Relaxed surfaces of PtGe64 (R-3m)

Miller indices refer to the conventional cell with roughly a = 16.3 Å, c = 20.0 Å. A slab's termination, or an adsorbate's site, needn't be the most stable one. Unless it was free, the lattice is the bulk crystal's, which may come from another functional.

A (10-11) slab (64 Ge and 1 Pt atoms), relaxed in r2SCAN+rVV10 with the first 32 atoms held:
65
Lattice="11.3556 0 0 0.0012 11.3556 0 0 0 24.3173" pbc="T T F"
Ge 7.776 0.7 10.067
Ge 2.257 0.754 10.121
Ge 4.96 3.56 10.087
Ge 10.656 3.579 10.067
Ge 2.135 6.363 10.061
Ge 7.797 6.396 10.087
Ge 10.602 9.099 10.121
Ge 4.993 9.221 10.061
Ge 9.268 2.088 11.455
Ge 0.695 4.992 11.501
Ge 6.406 4.951 11.497
Ge 3.588 7.768 11.458
Ge 6.365 10.661 11.501
Ge 3.552 2.199 11.566
Ge 9.157 7.804 11.566
Ge 0.756 10.601 11.623
Ge 4.96 0.72 12.926
Ge 10.656 0.699 12.946
Ge 7.841 3.515 12.882
Ge 4.986 6.37 12.915
Ge 10.636 6.395 12.926
Ge 2.201 9.156 12.918
Ge 2.092 3.587 12.954
Ge 7.77 9.264 12.954
Ge 6.406 2.13 14.318
Ge 9.226 4.95 14.318
Ge 0.722 7.795 14.327
Ge 3.561 10.634 14.327
Ge 0.695 2.134 14.359
Ge 3.55 4.985 14.352
Ge 6.372 7.807 14.352
Ge 9.223 10.661 14.359
Ge 10.992 0.364 6.736
Ge 4.677 1.05 7.041
Ge 10.307 6.679 7.041
Ge 7.484 3.872 7.181
Ge 1.426 9.93 7.691
Ge 5.791 5.565 7.848
Ge 2.883 2.627 7.906
Ge 8.729 8.473 7.906
Ge 0.542 2.247 8.318
Ge 9.11 10.814 8.318
Ge 6.324 2.152 8.63
Ge 3.519 4.922 8.554
Ge 9.204 5.032 8.63
Ge 0.628 7.729 8.611
Ge 6.435 7.838 8.554
Ge 3.627 10.728 8.611
Pt 0.031 11.325 9.309
Ge 2.232 0.776 15.794
Ge 7.874 0.821 15.828
Ge 4.902 3.445 15.791
Ge 10.535 3.481 15.828
Ge 2.205 6.495 15.835
Ge 7.912 6.454 15.791
Ge 10.58 9.123 15.794
Ge 4.862 9.151 15.835
Ge 7.056 4.3 16.574
Ge 0.035 5.644 16.584
Ge 1.38 9.977 16.579
Ge 5.713 11.321 16.584
Ge 3.987 1.689 17.38
Ge 8.765 2.591 17.415
Ge 9.667 7.368 17.38
Ge 3.091 8.265 17.424

A (12-32) slab (192 Ge and 3 Pt atoms), relaxed in r2SCAN+rVV10 with the first 65 atoms held:
195
Lattice="16.0584 0 0 -0.0017 19.6691 0 0 0 27.1821" pbc="T T F"
Ge 9.094 11.81 11.748
Ge 9.09 14.416 11.746
Ge 4.97 2.029 11.825
Ge 5.006 4.487 11.846
Ge 13.031 4.503 11.846
Ge 0.988 14.334 11.845
Ge 5.002 14.371 11.844
Ge 9.008 2.049 11.852
Ge 0.989 2.066 11.878
Ge 12.948 2.05 11.855
Ge 1.017 4.516 11.876
Ge 9.044 4.507 11.874
Ge 1.027 11.882 11.851
Ge 5.074 11.907 11.886
Ge 13.1 11.905 11.884
Ge 13.067 14.362 11.857
Ge 3.026 5.332 13.018
Ge 7.012 5.307 13.004
Ge 11.05 5.326 13.033
Ge 15.039 5.307 12.996
Ge 2.996 7.781 13.001
Ge 6.97 7.763 12.98
Ge 11.025 7.778 13.004
Ge 15 7.764 12.98
Ge 2.988 15.163 12.991
Ge 11.053 15.179 12.987
Ge 15.067 15.166 13.022
Ge 6.965 15.286 12.978
Ge 3.037 17.618 13.02
Ge 11.066 17.628 13.012
Ge 7.071 17.703 13.039
Ge 15.1 17.618 13.099
Pt 8.027 13.113 13.591
Ge 5.006 1.23 14.149
Ge 8.984 8.522 14.143
Ge 0.955 8.607 14.083
Ge 1.017 1.249 14.186
Ge 9.044 1.249 14.178
Ge 13.031 1.224 14.164
Ge 4.989 8.597 14.17
Ge 13.018 8.607 14.162
Ge 9.09 10.939 14.204
Ge 5.002 11.046 14.195
Ge 0.988 11.059 14.16
Ge 13.067 11.062 14.191
Ge 5.03 18.447 14.179
Ge 13.059 18.444 14.181
Ge 1.055 18.461 14.202
Ge 9.085 18.462 14.202
Ge 7.012 2.048 15.308
Ge 15.039 2.04 15.306
Ge 3.026 2.053 15.336
Ge 11.05 2.069 15.336
Ge 3.109 4.506 15.327
Ge 7.049 4.507 15.33
Ge 15.068 4.489 15.304
Ge 2.988 11.864 15.325
Ge 11.053 11.854 15.338
Ge 15.067 11.891 15.337
Ge 2.955 14.32 15.299
Ge 10.981 14.318 15.296
Ge 15.028 14.343 15.331
Ge 11.086 4.527 15.357
Ge 6.965 11.809 15.436
Ge 6.961 14.415 15.434
Ge 0.336 18.138 6.979
Ge 13.686 18.137 6.996
Ge 8.338 18.266 7.044
Ge 1.658 8.391 7.109
Ge 4.309 8.391 7.083
Ge 9.694 8.391 7.102
Ge 12.348 8.393 7.099
Ge 5.677 18.267 7.086
Ge 15.051 2.253 7.247
Ge 13.055 0.834 7.448
Ge 0.981 0.828 7.45
Ge 5.032 0.81 7.793
Ge 9.004 0.807 7.753
Ge 1.014 10.594 7.822
Ge 4.962 10.6 7.788
Ge 9.054 10.607 7.8
Ge 12.994 10.6 7.806
Ge 2.961 4.585 7.909
Ge 11.058 4.594 7.906
Ge 6.953 14.401 7.861
Ge 15.012 14.387 7.868
Ge 11.05 2.09 8.347
Ge 2.973 2.085 8.364
Ge 7.025 2.126 8.366
Ge 2.985 11.934 8.397
Ge 7.002 11.888 8.364
Ge 15.034 11.879 8.393
Ge 11.029 11.951 8.391
Ge 10.986 14.348 8.824
Pt 15.043 19.647 8.849
Ge 7.02 4.494 8.917
Ge 2.985 14.322 8.895
Ge 15.051 3.96 9.023
Ge 13.048 7.692 9.443
Ge 8.783 15.219 9.394
Ge 1.001 17.65 9.407
Ge 13.033 17.644 9.432
Ge 8.972 17.712 9.442
Ge 1.104 5.177 9.51
Ge 12.939 5.173 9.482
Ge 4.805 5.316 9.475
Ge 9.23 5.324 9.5
Ge 1.002 7.705 9.47
Ge 4.957 7.809 9.467
Ge 9.078 7.822 9.499
Ge 0.761 15.13 9.471
Ge 13.207 15.12 9.484
Ge 5.168 15.192 9.471
Ge 5.048 17.69 9.479
Ge 15.013 1.814 10.5
Ge 15.046 8.547 10.631
Ge 7.002 8.551 10.636
Ge 2.953 1.212 10.684
Ge 6.995 1.232 10.725
Ge 10.994 1.213 10.664
Ge 2.975 8.546 10.704
Ge 11.097 8.516 10.705
Ge 7.035 11.005 10.688
Ge 11.154 10.988 10.725
Ge 15.077 11.013 10.72
Ge 3.002 18.425 10.664
Ge 7.023 18.442 10.726
Ge 11.012 18.426 10.653
Ge 3.048 11.025 10.754
Ge 15.054 18.135 10.771
Ge 1.001 8.09 16.411
Ge 13.007 15.2 16.428
Ge 5.062 5.343 16.518
Ge 9.061 5.323 16.457
Ge 13.104 5.344 16.498
Ge 5.043 7.799 16.529
Ge 9.032 7.783 16.456
Ge 13.053 7.8 16.518
Ge 0.978 15.212 16.463
Ge 4.901 15.237 16.457
Ge 9.02 15.22 16.494
Ge 4.958 17.709 16.477
Ge 9.053 17.674 16.546
Ge 13.08 17.679 16.478
Ge 1.009 17.678 16.551
Ge 1.044 4.742 16.682
Ge 6.827 1.232 17.682
Ge 11.251 1.24 17.707
Ge 3.118 1.383 17.7
Ge 14.953 1.379 17.672
Ge 7.083 8.513 17.74
Ge 11.007 8.535 17.703
Ge 10.887 11.033 17.711
Ge 2.848 11.105 17.698
Ge 15.294 11.095 17.712
Ge 6.977 18.403 17.683
Ge 11.098 18.416 17.715
Ge 3.007 18.533 17.739
Ge 15.053 18.52 17.712
Ge 3.022 8.582 17.75
Ge 15.053 8.575 17.776
Ge 7.272 11.006 17.789
Ge 1.006 2.596 18.159
Ge 9.037 2.062 18.265
Pt 1.012 6.579 18.333
Ge 13.07 11.903 18.288
Ge 5.069 11.877 18.358
Ge 9.031 4.43 18.817
Ge 5.007 4.466 18.835
Ge 13.084 4.471 18.818
Ge 1.021 14.346 18.789
Ge 5.026 14.274 18.791
Ge 9.053 14.337 18.818
Ge 13.07 14.291 18.785
Ge 4.999 1.962 19.276
Ge 13.096 1.971 19.273
Ge 1.043 11.838 19.314
Ge 9.102 11.824 19.321
Ge 7.053 5.749 19.429
Ge 11.025 5.746 19.389
Ge 3.061 15.625 19.376
Ge 7.001 15.618 19.382
Ge 11.093 15.625 19.394
Ge 15.041 15.631 19.36
Ge 3.002 5.722 19.734
Ge 15.076 5.728 19.732
Ge 1.006 4.303 19.935
Ge 7.717 7.959 20.138
Ge 10.378 7.958 20.096
Ge 3.707 17.832 20.083
Ge 6.361 17.834 20.08
Ge 11.746 17.834 20.099
Ge 14.397 17.834 20.073
Ge 2.369 8.088 20.186
Ge 15.719 8.087 20.203

A (22-43) slab (192 Ge and 3 Pt atoms), relaxed in r2SCAN+rVV10 with the first 65 atoms held:
195
Lattice="16.0584 0 0 -8.0309 26.6324 0 0 0 23.4086" pbc="T T F"
Ge 0.956 17.268 10.534
Ge 0.98 3.935 10.619
Ge 4.92 3.936 10.622
Ge 9.02 3.948 10.647
Ge 13.001 3.92 10.589
Ge -1.017 10.589 10.595
Ge 3.027 10.596 10.627
Ge 7.014 10.596 10.599
Ge 11.052 10.612 10.629
Ge 4.991 17.243 10.617
Ge 8.985 17.174 10.578
Ge -3.038 17.254 10.612
Ge -5.004 23.931 10.598
Ge -0.99 23.912 10.63
Ge 2.99 23.915 10.6
Ge 6.967 24.038 10.608
Pt 8.029 21.791 10.833
Ge 13.037 6.336 11.037
Ge 5.004 6.352 11.04
Ge -0.989 13.001 11.02
Ge 3.111 13.013 11.045
Ge 7.05 13.014 11.048
Ge 0.99 19.669 11.037
Ge -4.991 26.338 11.05
Ge 1.017 6.352 11.068
Ge 9.048 6.36 11.072
Ge 11.088 13.028 11.078
Ge 9.092 19.543 11.059
Ge -2.99 19.666 11.067
Ge 5.004 19.65 11.069
Ge -0.956 26.313 11.133
Ge 3.038 26.327 11.055
Ge 7.073 26.407 11.089
Ge 1.067 13.565 12.216
Ge 5.033 0.306 12.342
Ge 13.062 0.309 12.341
Ge -1.015 6.943 12.321
Ge 7.012 6.945 12.312
Ge 11.056 6.965 12.339
Ge 9.058 13.619 12.33
Ge -5.004 20.247 12.335
Ge -0.99 20.284 12.34
Ge 2.99 20.259 12.323
Ge 1.059 0.32 12.366
Ge 9.088 0.319 12.366
Ge 3.023 6.956 12.353
Ge -2.953 13.637 12.368
Ge 5.073 13.635 12.366
Ge 6.967 20.186 12.424
Ge 13.037 2.729 12.738
Ge -1.057 9.366 12.725
Ge 6.972 9.366 12.724
Ge 11.027 9.379 12.749
Ge 1.062 16.131 12.667
Ge -5.076 22.681 12.723
Ge 2.956 22.682 12.725
Ge 1.017 2.742 12.77
Ge 5.004 2.72 12.752
Ge 9.048 2.741 12.778
Ge 2.998 9.376 12.75
Ge 9.019 16.034 12.75
Ge -3.026 16.07 12.756
Ge 5.039 16.059 12.767
Ge -1.028 22.699 12.761
Ge 6.962 22.753 12.875
Ge 8.232 4.478 6.786
Ge -2.384 24.139 6.793
Ge 10.777 4.457 6.95
Ge 8.254 24.402 6.948
Ge -0.384 4.416 7
Ge 2.268 4.412 7.025
Ge 1.672 11.019 6.989
Ge 4.334 11.03 7.036
Ge 9.685 11.041 7.035
Ge 12.352 11.029 7.021
Ge 6.295 17.682 6.994
Ge -4.44 17.763 7.017
Ge 3.649 17.767 7.031
Ge 5.596 24.449 6.986
Ge 9.095 0.44 7.125
Ge -1.776 17.772 7.07
Pt 7.599 2.298 7.517
Ge 0.026 24.894 7.532
Ge -3.144 26.2 7.92
Ge -3.107 13.121 8.047
Ge 1.092 13.117 8.034
Ge 7.13 6.257 8.078
Ge -0.906 6.507 8.082
Ge 2.919 6.465 8.09
Ge 11.01 6.557 8.093
Ge 4.914 13.123 8.062
Ge 9.12 13.131 8.082
Ge -1.134 19.846 8.097
Ge 6.892 19.754 8.056
Ge 3.096 19.865 8.089
Ge -7.194 26.476 8.052
Ge 5.051 26.533 8.081
Ge -4.971 19.808 8.194
Ge 8.971 20.924 8.642
Ge 6.982 0.377 8.828
Ge 2.946 0.826 8.841
Ge 10.944 0.863 8.828
Ge 5.05 7.464 8.833
Ge -1.014 14.162 8.824
Ge 15.02 1.089 8.937
Ge 8.996 7.635 8.943
Ge 13.078 7.573 8.892
Ge 7.008 14.172 8.856
Ge 3.009 14.357 8.904
Ge 11.051 14.351 8.939
Ge 0.974 20.889 8.859
Ge 1.025 7.72 8.95
Ge -3.037 21.076 8.964
Ge 5.039 21.059 8.966
Ge 2.944 3.367 9.216
Ge 10.981 3.363 9.248
Ge 4.996 9.988 9.239
Ge -1.075 16.667 9.227
Ge 6.951 16.678 9.226
Ge -7.015 23.516 9.177
Ge -1.014 3.537 9.285
Ge 6.996 3.848 9.261
Ge 9.057 10.096 9.3
Ge 13.016 10.053 9.264
Ge 1.035 10.17 9.297
Ge -5.02 16.794 9.269
Ge 3.007 16.798 9.267
Ge 0.968 23.373 9.256
Ge -2.974 23.539 9.269
Ge 5.009 23.531 9.26
Ge 11.069 3.164 14.107
Ge 3.014 3.268 14.122
Ge 6.998 3.289 14.103
Ge 15.036 3.31 14.119
Ge 1.008 9.597 14.096
Ge 9.019 9.782 14.058
Ge 4.976 9.917 14.096
Ge 12.984 9.904 14.111
Ge 3.007 16.442 14.134
Ge -0.94 16.539 14.112
Ge 11.015 16.459 14.096
Ge 7.055 16.568 14.143
Ge -3.073 23.113 14.061
Ge 4.895 23.134 14.119
Ge 0.999 23.246 14.12
Ge -7.016 23.265 14.161
Ge 9.04 12.226 14.439
Ge 11.024 5.615 14.461
Ge 2.93 5.762 14.507
Ge 7.006 5.796 14.508
Ge -1.037 5.861 14.536
Ge -2.951 12.37 14.503
Ge 4.983 12.381 14.501
Pt 1.018 14.215 14.497
Ge -4.993 18.899 14.478
Ge 3.007 18.897 14.463
Ge -0.98 19.069 14.52
Ge -3.043 25.552 14.455
Ge 4.975 25.586 14.457
Ge -7.021 25.769 14.546
Ge 1.009 25.757 14.539
Ge 7.07 19.07 14.626
Ge 3.101 0.207 15.307
Ge 6.919 0.165 15.263
Ge 11.108 0.216 15.347
Ge 14.945 0.174 15.279
Ge 9.098 6.844 15.32
Ge 4.931 6.857 15.343
Ge 12.91 6.861 15.327
Ge 1.004 7.134 15.336
Ge 7.093 13.426 15.289
Ge 10.99 13.43 15.3
Ge 1.099 20.145 15.296
Ge 4.93 20.132 15.335
Ge -3.074 20.152 15.31
Ge 9.173 20.17 15.32
Ge -0.804 13.073 15.631
Ge 2.842 13.056 15.619
Ge 1.054 11.292 15.956
Ge 3.697 2.289 16.35
Ge 6.342 2.251 16.305
Ge 14.347 2.255 16.306
Ge 7.712 15.504 16.335
Ge 10.368 15.515 16.349
Ge 1.696 22.227 16.331
Ge 11.701 2.307 16.405
Ge 9.666 8.938 16.369
Ge 12.342 8.947 16.371
Ge 2.383 15.426 16.448
Ge -0.347 15.457 16.42
Ge -3.666 22.246 16.361
Ge 4.355 22.222 16.404
Ge -6.309 22.255 16.367
Ge 4.61 8.996 16.454
Ge 1.994 8.986 16.599

A (11-23) slab (192 Ge and 3 Pt atoms), relaxed in r2SCAN+rVV10:
195
Lattice="11.3556 0 0 0.0012 25.3929 0 0 0 30.1202" pbc="T T F"
Ge 10.328 10.601 7.203
Ge 1.428 4.705 7.266
Ge 4.611 10.831 7.257
Ge 10.243 5.926 7.684
Ge 6.832 2.522 7.753
Ge 4.262 22.04 7.818
Ge 5.255 6.548 7.944
Ge 2.437 0.359 8.023
Ge 1.049 2.473 8.151
Ge 3.981 8.652 8.197
Ge 9.832 8.382 8.38
Ge 10.108 20.069 8.491
Ge 8.662 12.002 8.599
Ge 2.923 12.143 8.658
Ge 7.272 0.314 8.787
Ge 8.684 4.228 8.768
Ge 3.599 4.815 8.836
Ge 0.736 11.061 8.945
Ge 4.76 19.858 8.878
Ge 6.457 10.933 9.001
Ge 6.348 23.346 9.006
Ge 5.302 15.523 9.225
Ge 10.937 15.665 9.185
Ge 3.927 17.627 9.392
Ge 1.209 24.128 9.378
Ge 5.031 2.823 9.531
Ge 9.692 17.842 9.501
Ge 10.444 2.651 9.578
Pt 0.214 5.092 9.629
Ge 2.026 9.046 9.6
Ge 7.79 8.942 9.706
Ge 8.187 21.649 9.663
Ge 2.392 21.963 9.696
Ge 0.188 7.484 10.038
Ge 9.39 13.809 10.113
Ge 3.652 0.852 10.218
Ge 6.258 7.106 10.202
Ge 0.668 20.149 10.23
Ge 3.71 13.802 10.271
Ge 9.14 0.714 10.358
Ge 6.563 20.04 10.524
Ge 7.742 5.247 10.828
Ge 2.313 5.184 10.869
Ge 5.038 11.709 10.905
Ge 10.707 11.754 10.876
Ge 2.081 18.195 10.903
Ge 7.822 18.032 11.047
Ge 5.12 24.375 10.979
Ge 10.72 24.354 10.995
Ge 0.687 16.214 11.39
Ge 3.535 9.784 11.472
Ge 6.316 16.168 11.475
Ge 0.635 3.365 11.552
Ge 6.311 3.419 11.57
Ge 9.174 9.873 11.559
Ge 9.289 22.488 11.667
Ge 3.624 22.572 11.738
Ge 7.774 14.21 11.982
Ge 2.216 1.535 12.126
Ge 4.936 7.873 12.115
Ge 10.537 7.945 12.196
Ge 2.134 14.315 12.16
Ge 7.786 1.558 12.256
Ge 10.766 20.672 12.304
Ge 5.027 20.662 12.352
Ge 9.182 5.963 12.713
Ge 3.484 6.028 12.847
Ge 0.719 12.386 12.802
Ge 3.575 18.744 12.833
Ge 6.363 12.386 12.851
Ge 9.268 18.806 12.928
Ge 0.782 25.084 12.881
Ge 6.424 25.053 12.925
Ge 10.635 16.838 13.304
Ge 2.112 10.455 13.371
Ge 7.753 10.488 13.448
Ge 4.978 16.807 13.437
Ge 4.925 4.105 13.462
Ge 10.639 4.114 13.458
Ge 7.855 23.164 13.539
Ge 2.176 23.206 13.607
Ge 6.367 8.525 13.997
Ge 0.68 8.555 14.024
Ge 9.083 14.913 13.961
Ge 3.537 2.207 14.1
Ge 9.235 2.231 14.127
Ge 3.542 14.947 14.128
Ge 0.766 21.29 14.218
Ge 6.432 21.291 14.251
Ge 7.774 6.61 14.617
Ge 2.057 6.657 14.723
Ge 10.589 12.916 14.659
Ge 4.983 0.33 14.783
Ge 10.676 0.339 14.752
Ge 4.962 13.044 14.751
Ge 2.206 19.388 14.754
Ge 7.828 19.369 14.853
Pt 0 15.236 15.06
Ge 6.371 4.749 15.337
Ge 3.527 11.103 15.267
Ge 0.679 4.74 15.369
Ge 9.15 11.085 15.366
Ge 6.393 17.428 15.369
Ge 9.299 23.816 15.397
Ge 0.766 17.556 15.461
Ge 3.581 23.862 15.503
Ge 4.923 9.181 15.87
Ge 10.589 9.182 15.902
Ge 2.119 2.849 15.994
Ge 7.817 2.872 16.02
Ge 7.813 15.525 15.992
Ge 4.989 21.947 16.124
Ge 10.676 21.917 16.096
Ge 2.273 15.559 16.159
Ge 9.179 7.266 16.513
Ge 3.501 7.308 16.581
Ge 0.715 0.966 16.662
Ge 6.429 0.974 16.658
Ge 6.377 13.665 16.683
Ge 3.602 19.984 16.672
Ge 9.244 20.017 16.749
Ge 0.72 13.634 16.816
Ge 4.932 5.419 17.195
Ge 10.573 5.388 17.239
Ge 2.088 11.666 17.192
Ge 7.781 11.728 17.287
Ge 4.992 18.086 17.269
Ge 10.636 18.087 17.318
Ge 7.871 24.444 17.273
Ge 2.174 24.509 17.407
Ge 0.589 9.8 17.817
Ge 6.328 9.81 17.768
Ge 3.568 3.522 17.864
Ge 0.819 22.528 17.924
Ge 9.138 3.544 17.994
Ge 9.222 16.157 17.96
Ge 6.42 22.599 18.005
Ge 3.581 16.262 18.138
Ge 7.732 7.9 18.382
Ge 5.043 1.66 18.55
Ge 2.067 7.985 18.453
Ge 10.719 1.714 18.569
Ge 5.039 14.304 18.646
Ge 2.181 20.599 18.561
Ge 7.821 20.688 18.649
Ge 10.669 14.258 18.73
Ge 0.635 6.118 19.125
Ge 6.236 6.097 19.141
Ge 3.534 12.44 19.073
Ge 9.275 12.278 19.217
Ge 0.649 18.718 19.244
Ge 6.318 18.763 19.216
Ge 3.613 25.225 19.293
Ge 9.043 25.288 19.251
Ge 4.793 10.432 19.596
Ge 2.214 4.365 19.762
Ge 7.646 16.67 19.849
Ge 7.702 4.227 19.902
Ge 10.687 10.323 19.89
Ge 5.097 23.366 19.918
Ge 1.965 16.663 20.007
Ge 11.168 22.988 20.082
Ge 8.964 8.509 20.424
Ge 3.565 21.53 20.414
Ge 0.91 2.429 20.542
Ge 3.168 8.823 20.457
Ge 9.33 21.427 20.52
Pt 11.141 25.38 20.491
Ge 6.323 2.256 20.589
Ge 1.664 12.63 20.619
Ge 10.146 6.344 20.742
Ge 7.429 12.845 20.729
Ge 0.418 14.807 20.935
Ge 6.053 14.949 20.895
Ge 5.008 7.126 21.114
Ge 4.899 19.539 21.119
Ge 6.596 10.614 21.242
Ge 10.62 19.411 21.175
Ge 7.755 0.264 21.284
Ge 4.082 4.765 21.333
Ge 2.671 0.851 21.352
Ge 8.432 18.329 21.462
Ge 2.694 18.47 21.521
Ge 1.247 10.404 21.629
Ge 1.523 22.091 21.74
Ge 7.374 21.82 21.923
Ge 10.305 2.606 21.969
Ge 8.918 4.721 22.097
Ge 6.101 23.924 22.176
Ge 7.093 8.432 22.302
Ge 4.522 2.557 22.367
Ge 1.113 24.547 22.437
Ge 9.927 0.375 22.854
Ge 6.744 19.641 22.863
Ge 1.027 19.871 22.917

A (10-10) slab (192 Ge and 3 Pt atoms), relaxed in r2SCAN+rVV10 with the first 81 atoms held:
195
Lattice="16.0601 0 0 0 19.6664 0 0 0 28.1284" pbc="T T F"
Ge 1.994 0.391 11.668
Ge 6.022 0.392 11.678
Ge 10.038 0.392 11.678
Ge 14.066 0.391 11.668
Ge 1.995 2.848 11.669
Ge 6.029 2.842 11.665
Ge 10.031 2.842 11.665
Ge 14.065 2.848 11.669
Ge 2.036 10.237 11.692
Ge 14.024 10.237 11.692
Ge 6.009 10.269 11.676
Ge 10.051 10.269 11.676
Ge 2.129 12.679 11.746
Ge 6.024 12.719 11.677
Ge 10.036 12.719 11.677
Ge 13.931 12.679 11.746
Ge 8.03 6.123 12.694
Ge 4.015 3.621 12.835
Ge 12.045 3.621 12.835
Ge 0 3.707 12.821
Ge 8.03 3.681 12.802
Ge 3.963 6.066 12.805
Ge 12.097 6.066 12.805
Ge 0 6.165 12.82
Ge 4.015 16.045 12.835
Ge 8.03 15.959 12.849
Ge 12.045 16.045 12.835
Ge 8.03 13.502 12.85
Ge 4.067 13.6 12.865
Ge 11.993 13.6 12.865
Ge 0 15.985 12.868
Ge 0 13.543 12.975
Ge 5.901 6.987 13.924
Ge 10.159 6.987 13.924
Ge 2.006 6.948 13.993
Ge 14.055 6.948 13.993
Ge 2.021 9.398 13.994
Ge 5.994 9.43 13.977
Ge 10.066 9.43 13.977
Ge 14.039 9.398 13.994
Ge 2.001 16.824 14.005
Ge 6.035 16.818 14.001
Ge 10.025 16.818 14.001
Ge 14.059 16.824 14.005
Ge 2.008 19.274 13.992
Ge 6.036 19.276 14.002
Ge 10.024 19.276 14.002
Ge 14.052 19.274 13.992
Ge 0 0.489 15.093
Ge 4.009 10.269 15.141
Ge 12.051 10.269 15.141
Ge 4.017 0.392 15.152
Ge 12.043 0.392 15.152
Ge 8.03 0.468 15.153
Ge 4.009 2.842 15.165
Ge 12.051 2.842 15.165
Ge 0 2.934 15.153
Ge 8.03 2.938 15.153
Pt 8.03 6.555 15.153
Ge 0 10.177 15.153
Ge 8.03 10.172 15.153
Ge 0 12.622 15.213
Ge 8.03 12.643 15.153
Ge 4.017 12.719 15.154
Ge 12.043 12.719 15.154
Ge 2.021 3.713 16.312
Ge 5.994 3.681 16.329
Ge 10.066 3.681 16.329
Ge 14.039 3.713 16.312
Ge 2.006 6.163 16.313
Ge 14.055 6.163 16.313
Ge 2.008 13.503 16.314
Ge 6.036 13.502 16.304
Ge 10.024 13.502 16.304
Ge 14.052 13.503 16.314
Ge 2.001 15.953 16.301
Ge 6.035 15.959 16.305
Ge 10.025 15.959 16.305
Ge 14.059 15.953 16.301
Ge 5.901 6.123 16.382
Ge 10.159 6.123 16.382
Ge 9.979 18.294 7.487
Ge 15.998 12.917 7.655
Ge 8.069 2.79 7.801
Ge 11.984 2.822 7.782
Ge 0.718 0.227 8.139
Ge 3.35 0.2 8.121
Ge 8.665 10.229 8.113
Ge 11.323 10.177 8.116
Ge 3.296 10.325 8.212
Ge 11.4 0.445 8.386
Ge 8.617 0.443 8.465
Ge 0.174 2.483 8.79
Ge 3.858 2.457 8.791
Ge 0.858 10.909 8.759
Ge 7.981 12.443 8.788
Ge 11.829 12.409 8.817
Ge 2.037 6.387 8.907
Ge 1.861 14.067 8.863
Ge 2.02 16.508 8.937
Ge 3.748 12.566 9.015
Ge 5.967 16.179 8.985
Ge 6.093 3.442 9.25
Ge 13.986 3.438 9.244
Ge 10.022 3.459 9.231
Ge 13.984 13.51 9.163
Ge 9.93 13.846 9.293
Ge 9.924 16.356 9.278
Ge 2.022 3.953 9.389
Ge 5.925 13.691 9.393
Ge 10.019 5.902 9.588
Ge 5.96 5.858 9.746
Ge 14.12 5.848 9.775
Ge 14.021 15.845 9.809
Pt 0.143 12.98 10.347
Ge 0.157 6.961 10.445
Ge 8.006 7.064 10.374
Ge 12.015 9.478 10.436
Ge 8.04 9.573 10.448
Ge 3.9 6.955 10.476
Ge 12.039 6.963 10.472
Ge 4.01 9.434 10.472
Ge 16.032 9.446 10.525
Ge 7.854 16.744 10.536
Ge 0.114 16.796 10.5
Ge 4.005 16.756 10.451
Ge 11.949 16.86 10.533
Ge -0.001 19.28 10.483
Ge 3.998 19.252 10.502
Ge 7.991 19.173 10.618
Ge 12.078 19.279 10.56
Ge 4.007 16.78 17.444
Ge 12.045 16.787 17.406
Ge 16.052 16.809 17.402
Ge 0.036 19.286 17.376
Ge 8.052 19.278 17.426
Ge 0 6.987 17.51
Ge 3.949 7.107 17.451
Ge 12.112 7.105 17.454
Ge 8.016 9.499 17.487
Ge 16.05 9.471 17.471
Ge 4.012 9.554 17.517
Ge 12.061 9.556 17.52
Ge 8.03 16.801 17.472
Ge 4.045 19.246 17.466
Ge 12.062 19.242 17.501
Ge 8.013 7.027 17.673
Ge 2.067 0.407 18.642
Ge 6.054 0.327 18.658
Ge 10.033 0.327 18.675
Ge 14.122 0.315 18.652
Ge 6.148 2.813 18.675
Ge 9.927 2.817 18.673
Ge 14.195 2.832 18.678
Ge 1.87 2.866 18.696
Ge 1.966 10.288 18.687
Ge 6.035 10.279 18.708
Ge 10.015 10.26 18.687
Ge 14.098 10.288 18.716
Ge 9.903 12.733 18.683
Ge 1.893 12.791 18.71
Ge 6.152 12.755 18.689
Ge 14.228 12.797 18.719
Ge 4.022 3.845 19.32
Ge 12.059 3.853 19.284
Ge 12.036 13.728 19.326
Ge 4.036 13.783 19.357
Ge 16.008 15.986 19.73
Ge 16.052 5.84 19.78
Ge 4.011 6.264 19.808
Ge 12.06 6.271 19.814
Ge 7.972 15.715 19.761
Ge 11.897 16.127 19.831
Ge 8.038 5.74 19.885
Ge 3.918 16.188 19.892
Pt 1.18 18.22 19.916
Ge 8.038 3.305 20.244
Ge 16.053 3.408 20.247
Ge 8.032 13.292 20.241
Ge 6.206 7.289 20.347
Ge 0.051 13.512 20.265
Ge 6.137 17.191 20.347
Ge 1.83 7.335 20.36
Ge 9.861 7.29 20.356
Ge 14.235 7.35 20.37
Ge 9.758 17.219 20.386
Ge 14.019 17.211 20.421
Ge 15.209 19.309 20.924
Ge 6.721 9.537 21.018
Ge 9.354 9.546 21.014
Ge 1.334 9.589 21.036
Ge 6.701 19.434 21.035
Ge 14.754 9.596 21.06
Ge 9.33 19.483 21.062
Ge 2.064 16.833 21.581
